Relaxed structures from a DFT study of cyclo[CH(SiI)CHCHCHCH] adsorbed on Si-terminated NiSi2(111)

They can include metastable forms and reference structures, such as a clean host or a free molecule. Learned potentials proposed many of the starting structures, and made any amorphous part.

A slab (C5H5INi36Si73), relaxed in rev-vdW-DF2 with the first 54 atoms held:
120
Lattice="11.5344 0 0 -5.7672 9.9891 0 0 0 27.5" pbc="T T F"
Si 0 2.22 6
Si 3.845 2.22 6
Si 7.69 2.22 6
Si -1.922 5.55 6
Si 1.922 5.55 6
Si 5.767 5.55 6
Si -3.845 8.879 6
Si 0 8.879 6
Si 3.845 8.879 6
Ni 1.922 1.11 6.785
Ni 5.767 1.11 6.785
Ni 9.612 1.11 6.785
Ni 0 4.44 6.785
Ni 3.845 4.44 6.785
Ni 7.69 4.44 6.785
Ni -1.922 7.769 6.785
Ni 1.922 7.769 6.785
Ni 5.767 7.769 6.785
Si 0 0 7.57
Si 3.845 0 7.57
Si 7.69 0 7.57
Si -1.922 3.33 7.57
Si 1.922 3.33 7.57
Si 5.767 3.33 7.57
Si -3.845 6.659 7.57
Si 0 6.659 7.57
Si 3.845 6.659 7.57
Si 1.922 1.11 9.139
Si 5.767 1.11 9.139
Si 9.612 1.11 9.139
Si 0 4.44 9.139
Si 3.845 4.44 9.139
Si 7.69 4.44 9.139
Si -1.922 7.769 9.139
Si 1.922 7.769 9.139
Si 5.767 7.769 9.139
Ni 0 0 9.924
Ni 3.845 0 9.924
Ni 7.69 0 9.924
Ni -1.922 3.33 9.924
Ni 1.922 3.33 9.924
Ni 5.767 3.33 9.924
Ni -3.845 6.659 9.924
Ni 0 6.659 9.924
Ni 3.845 6.659 9.924
Si 0 2.22 10.709
Si 3.845 2.22 10.709
Si 7.69 2.22 10.709
Si -1.922 5.55 10.709
Si 1.922 5.55 10.709
Si 5.767 5.55 10.709
Si -3.845 8.879 10.709
Si 0 8.879 10.709
Si 3.845 8.879 10.709
Si 3.869 0.001 12.27
Si -1.892 3.309 12.278
Si 1.97 3.293 12.273
Si 5.813 3.315 12.281
Si -3.806 6.641 12.282
Si 0.026 6.634 12.278
Si 3.882 6.628 12.279
Si -5.743 9.975 12.27
Si 1.938 9.984 12.278
Ni 0.038 2.195 13.046
Ni 1.965 5.494 13.036
Ni -3.819 8.876 13.046
Ni -0.002 8.879 13.032
Ni 3.913 2.208 13.089
Ni 7.723 2.199 13.087
Ni -1.889 5.521 13.056
Ni 5.811 5.528 13.074
Ni 3.871 8.867 13.053
Si 1.925 7.739 13.712
Si 1.977 1.103 13.846
Si -1.906 7.747 13.843
Si 5.801 7.753 13.788
Si 5.82 1.078 13.938
Si 9.653 1.093 13.861
Si 0.035 4.406 13.854
Si 3.892 4.421 13.895
Si 7.729 4.415 13.895
Si 0.067 2.2 15.423
Si -1.848 5.501 15.445
Si 1.973 5.469 15.435
Si 0.001 8.848 15.444
Si 3.853 8.849 15.432
Si -3.82 8.864 15.424
Si 3.956 2.197 15.489
Si 7.761 2.186 15.509
Si 5.857 5.509 15.485
Ni 1.871 7.681 15.918
Ni 2.014 1.103 16.134
Ni -1.935 7.726 16.133
Ni 5.769 7.74 16.064
Ni 9.691 1.07 16.155
Ni 0.059 4.381 16.166
Ni 3.931 4.436 16.217
Ni 7.766 4.414 16.209
Ni 5.885 1.039 16.278
Si 0.081 0.019 16.943
Si -1.853 3.272 16.933
Si 1.991 3.303 16.904
Si 0.021 6.632 16.874
Si 3.777 6.742 16.903
Si -1.864 9.935 16.924
Si 5.838 3.289 16.961
Si 7.7 6.63 16.992
Si 2.102 9.77 17.015
Si 6.259 8.141 18.386
C 3.433 7.507 18.68
C 2.532 8.816 18.737
H 1.504 8.542 19.043
H 2.876 6.707 19.2
C 4.704 7.837 19.509
C 3.213 9.656 19.755
I -3.435 8.998 19.932
H 8.576 0.626 20.085
H 4.965 7.026 20.209
C 4.374 9.132 20.188
H 5.041 9.601 20.912

A slab (C5H5INi36Si73), relaxed in rev-vdW-DF2 with the first 54 atoms held:
120
Lattice="11.5344 0 0 -5.7672 9.9891 0 0 0 27.5" pbc="T T F"
Si 0 2.22 6
Si 3.845 2.22 6
Si 7.69 2.22 6
Si -1.922 5.55 6
Si 1.922 5.55 6
Si 5.767 5.55 6
Si -3.845 8.879 6
Si 0 8.879 6
Si 3.845 8.879 6
Ni 1.922 1.11 6.785
Ni 5.767 1.11 6.785
Ni 9.612 1.11 6.785
Ni 0 4.44 6.785
Ni 3.845 4.44 6.785
Ni 7.69 4.44 6.785
Ni -1.922 7.769 6.785
Ni 1.922 7.769 6.785
Ni 5.767 7.769 6.785
Si 0 0 7.57
Si 3.845 0 7.57
Si 7.69 0 7.57
Si -1.922 3.33 7.57
Si 1.922 3.33 7.57
Si 5.767 3.33 7.57
Si -3.845 6.659 7.57
Si 0 6.659 7.57
Si 3.845 6.659 7.57
Si 1.922 1.11 9.139
Si 5.767 1.11 9.139
Si 9.612 1.11 9.139
Si 0 4.44 9.139
Si 3.845 4.44 9.139
Si 7.69 4.44 9.139
Si -1.922 7.769 9.139
Si 1.922 7.769 9.139
Si 5.767 7.769 9.139
Ni 0 0 9.924
Ni 3.845 0 9.924
Ni 7.69 0 9.924
Ni -1.922 3.33 9.924
Ni 1.922 3.33 9.924
Ni 5.767 3.33 9.924
Ni -3.845 6.659 9.924
Ni 0 6.659 9.924
Ni 3.845 6.659 9.924
Si 0 2.22 10.709
Si 3.845 2.22 10.709
Si 7.69 2.22 10.709
Si -1.922 5.55 10.709
Si 1.922 5.55 10.709
Si 5.767 5.55 10.709
Si -3.845 8.879 10.709
Si 0 8.879 10.709
Si 3.845 8.879 10.709
Si -1.894 3.306 12.282
Si 1.953 3.314 12.277
Si 5.798 3.312 12.273
Si -3.813 6.642 12.272
Si 0.027 6.654 12.278
Si 3.879 6.667 12.269
Si -5.721 9.96 12.28
Si -1.886 9.969 12.28
Si 1.95 9.976 12.274
Ni 0.031 2.176 13.044
Ni 3.88 2.203 13.046
Ni 5.793 5.54 13.042
Ni 1.971 5.56 13.035
Ni 7.718 2.197 13.058
Ni -1.899 5.542 13.065
Ni -3.785 8.835 13.095
Ni 0.033 8.86 13.072
Ni 3.874 8.889 13.076
Si 0.046 4.418 13.738
Si 3.873 4.415 13.834
Si 7.717 4.419 13.82
Si 5.789 7.763 13.84
Si 1.966 1.079 13.856
Si 5.801 1.091 13.864
Si 9.643 1.116 13.906
Si -1.857 7.742 13.933
Si 1.965 7.765 13.873
Si 3.901 2.189 15.422
Si 2.004 5.549 15.422
Si 5.756 5.503 15.398
Si 0.06 2.173 15.452
Si 7.731 2.207 15.471
Si -1.859 5.512 15.462
Si -3.76 8.802 15.488
Si 0.077 8.85 15.476
Si 3.89 8.919 15.464
Ni 0.101 4.402 15.958
Ni 7.714 4.425 16.097
Ni 5.776 7.765 16.134
Ni 1.994 1.036 16.159
Ni 5.812 1.079 16.167
Ni 9.658 1.17 16.243
Ni 3.887 4.397 16.154
Ni 1.997 7.765 16.186
Ni -1.769 7.695 16.3
Si 1.953 3.293 16.832
Si 5.827 3.314 16.909
Si 3.893 6.62 16.901
Si 7.561 6.576 16.882
Si -5.731 9.985 16.931
Si -1.85 9.976 16.923
Si 1.986 9.986 16.931
Si -1.819 3.473 17.007
Si 0.174 6.509 17.019
Si -2.388 7.041 18.414
C -1.493 4.084 18.902
C 0.104 5.946 18.944
C -1.39 5.623 19.198
C -0.127 3.635 19.307
C 0.765 4.657 19.299
H 0.121 2.588 19.495
H 9.225 3.609 19.47
H 1.828 4.568 19.525
H 0.466 6.815 19.518
I -2.829 8.711 20.21
H -1.578 5.718 20.286

A slab (C5H5INi36Si73), relaxed in rev-vdW-DF2 with the first 54 atoms held:
120
Lattice="11.5344 0 0 -5.7672 9.9891 0 0 0 27.5" pbc="T T F"
Si 0 2.22 6
Si 3.845 2.22 6
Si 7.69 2.22 6
Si -1.922 5.55 6
Si 1.922 5.55 6
Si 5.767 5.55 6
Si -3.845 8.879 6
Si 0 8.879 6
Si 3.845 8.879 6
Ni 1.922 1.11 6.785
Ni 5.767 1.11 6.785
Ni 9.612 1.11 6.785
Ni 0 4.44 6.785
Ni 3.845 4.44 6.785
Ni 7.69 4.44 6.785
Ni -1.922 7.769 6.785
Ni 1.922 7.769 6.785
Ni 5.767 7.769 6.785
Si 0 0 7.57
Si 3.845 0 7.57
Si 7.69 0 7.57
Si -1.922 3.33 7.57
Si 1.922 3.33 7.57
Si 5.767 3.33 7.57
Si -3.845 6.659 7.57
Si 0 6.659 7.57
Si 3.845 6.659 7.57
Si 1.922 1.11 9.139
Si 5.767 1.11 9.139
Si 9.612 1.11 9.139
Si 0 4.44 9.139
Si 3.845 4.44 9.139
Si 7.69 4.44 9.139
Si -1.922 7.769 9.139
Si 1.922 7.769 9.139
Si 5.767 7.769 9.139
Ni 0 0 9.924
Ni 3.845 0 9.924
Ni 7.69 0 9.924
Ni -1.922 3.33 9.924
Ni 1.922 3.33 9.924
Ni 5.767 3.33 9.924
Ni -3.845 6.659 9.924
Ni 0 6.659 9.924
Ni 3.845 6.659 9.924
Si 0 2.22 10.709
Si 3.845 2.22 10.709
Si 7.69 2.22 10.709
Si -1.922 5.55 10.709
Si 1.922 5.55 10.709
Si 5.767 5.55 10.709
Si -3.845 8.879 10.709
Si 0 8.879 10.709
Si 3.845 8.879 10.709
Si -1.879 3.315 12.275
Si 1.956 3.31 12.275
Si 5.79 3.317 12.275
Si -3.811 6.638 12.283
Si 0.045 6.644 12.277
Si 3.866 6.64 12.273
Si -5.734 9.967 12.277
Si -1.892 9.968 12.277
Si 1.948 9.979 12.268
Ni 3.86 8.863 13.044
Ni 0.041 2.196 13.057
Ni 3.878 2.199 13.057
Ni 7.723 2.209 13.053
Ni -1.864 5.534 13.055
Ni 1.96 5.523 13.092
Ni 5.781 5.536 13.055
Ni -3.81 8.854 13.063
Ni 0.041 8.867 13.058
Si 9.646 1.091 13.831
Si 7.727 4.441 13.778
Si -1.878 7.754 13.848
Si 5.788 7.76 13.832
Si 1.965 1.086 13.86
Si 5.807 1.094 13.852
Si 0.04 4.409 13.88
Si 3.884 4.41 13.89
Si 1.954 7.75 13.872
Si 0.084 2.168 15.438
Si 3.878 2.173 15.444
Si 7.743 2.217 15.422
Si 0.054 8.862 15.443
Si 3.881 8.861 15.424
Si -1.82 5.509 15.459
Si 1.985 5.512 15.486
Si 5.793 5.514 15.459
Si -3.789 8.843 15.464
Ni 7.756 4.473 16.034
Ni 9.664 1.095 16.121
Ni -1.854 7.737 16.143
Ni 5.791 7.757 16.117
Ni 1.98 1.053 16.176
Ni 5.827 1.104 16.15
Ni 0.073 4.378 16.201
Ni 3.907 4.386 16.213
Ni 1.97 7.745 16.181
Si 1.987 3.274 16.927
Si -3.819 6.641 16.901
Si 0.042 6.619 16.921
Si 3.898 6.635 16.91
Si -5.742 9.963 16.888
Si -1.844 9.957 16.897
Si 1.979 9.981 16.897
Si -1.87 3.297 16.95
Si 5.866 3.316 16.995
Si 7.805 3.701 18.41
C 7.392 6.565 18.999
H 6.318 6.783 19.006
H -3.315 8.628 19.278
C -3.199 7.555 19.431
C 7.868 5.244 19.584
C -2.069 6.919 19.996
I 7.833 1.716 20.062
C -2.308 5.566 20.097
H -1.157 7.428 20.303
H 7.198 4.93 20.411
H -1.624 4.822 20.504

A slab (C5H5INi36Si73), relaxed in rev-vdW-DF2 with the first 54 atoms held:
120
Lattice="11.5344 0 0 -5.7672 9.9891 0 0 0 27.5" pbc="T T F"
Si 0 2.22 6
Si 3.845 2.22 6
Si 7.69 2.22 6
Si -1.922 5.55 6
Si 1.922 5.55 6
Si 5.767 5.55 6
Si -3.845 8.879 6
Si 0 8.879 6
Si 3.845 8.879 6
Ni 1.922 1.11 6.785
Ni 5.767 1.11 6.785
Ni 9.612 1.11 6.785
Ni 0 4.44 6.785
Ni 3.845 4.44 6.785
Ni 7.69 4.44 6.785
Ni -1.922 7.769 6.785
Ni 1.922 7.769 6.785
Ni 5.767 7.769 6.785
Si 0 0 7.57
Si 3.845 0 7.57
Si 7.69 0 7.57
Si -1.922 3.33 7.57
Si 1.922 3.33 7.57
Si 5.767 3.33 7.57
Si -3.845 6.659 7.57
Si 0 6.659 7.57
Si 3.845 6.659 7.57
Si 1.922 1.11 9.139
Si 5.767 1.11 9.139
Si 9.612 1.11 9.139
Si 0 4.44 9.139
Si 3.845 4.44 9.139
Si 7.69 4.44 9.139
Si -1.922 7.769 9.139
Si 1.922 7.769 9.139
Si 5.767 7.769 9.139
Ni 0 0 9.924
Ni 3.845 0 9.924
Ni 7.69 0 9.924
Ni -1.922 3.33 9.924
Ni 1.922 3.33 9.924
Ni 5.767 3.33 9.924
Ni -3.845 6.659 9.924
Ni 0 6.659 9.924
Ni 3.845 6.659 9.924
Si 0 2.22 10.709
Si 3.845 2.22 10.709
Si 7.69 2.22 10.709
Si -1.922 5.55 10.709
Si 1.922 5.55 10.709
Si 5.767 5.55 10.709
Si -3.845 8.879 10.709
Si 0 8.879 10.709
Si 3.845 8.879 10.709
Si -1.896 3.304 12.274
Si 1.959 3.302 12.279
Si 5.804 3.315 12.288
Si 3.88 6.64 12.275
Si -3.832 6.671 12.271
Si 0.027 6.656 12.268
Si -5.725 9.954 12.274
Si -1.881 9.98 12.278
Si 1.971 9.964 12.284
Ni 0.033 2.165 13.042
Ni 1.955 5.541 13.048
Ni -1.921 5.555 13.018
Ni 3.882 2.207 13.056
Ni 7.733 2.19 13.067
Ni 5.797 5.548 13.067
Ni 3.904 8.839 13.079
Ni -3.796 8.882 13.095
Ni 0.046 8.86 13.058
Si 0.019 4.415 13.679
Si 7.709 4.418 13.811
Si 1.975 1.112 13.915
Si 5.796 1.085 13.864
Si 9.651 1.062 13.868
Si 3.876 4.423 13.852
Si -1.87 7.763 13.865
Si 1.967 7.751 13.858
Si 5.835 7.751 13.917
Si 0.072 2.139 15.447
Si 1.915 5.491 15.434
Si -1.937 5.565 15.381
Si 3.917 2.203 15.464
Si 7.766 2.165 15.458
Si 5.806 5.538 15.478
Si 3.931 8.793 15.472
Si -3.748 8.926 15.496
Si 0.078 8.859 15.46
Ni -0.092 4.352 15.878
Ni 3.858 4.427 16.142
Ni 7.697 4.393 16.092
Ni 9.682 1.002 16.181
Ni 5.846 1.078 16.167
Ni 1.98 7.702 16.152
Ni 5.901 7.745 16.246
Ni -1.821 7.767 16.171
Ni 2.005 1.175 16.266
Si 9.655 3.233 16.843
Si 5.766 3.304 16.901
Si 0.062 6.486 16.906
Si 3.916 6.626 16.929
Si 1.973 9.917 16.907
Si -5.672 9.978 16.945
Si 1.812 3.497 17
Si -3.686 6.614 17.013
Si -1.843 9.973 16.952
Si -2.724 4.867 18.386
C 1.264 4.413 18.712
C 0.277 5.663 18.656
H 2.244 4.724 19.116
H 0.736 6.449 19.282
C -1.035 5.215 19.381
C 0.561 3.479 19.633
H 1.011 2.542 19.967
C -0.656 3.909 20.009
H -1.353 5.973 20.121
I 7.209 4.075 20.152
H -1.32 3.37 20.686
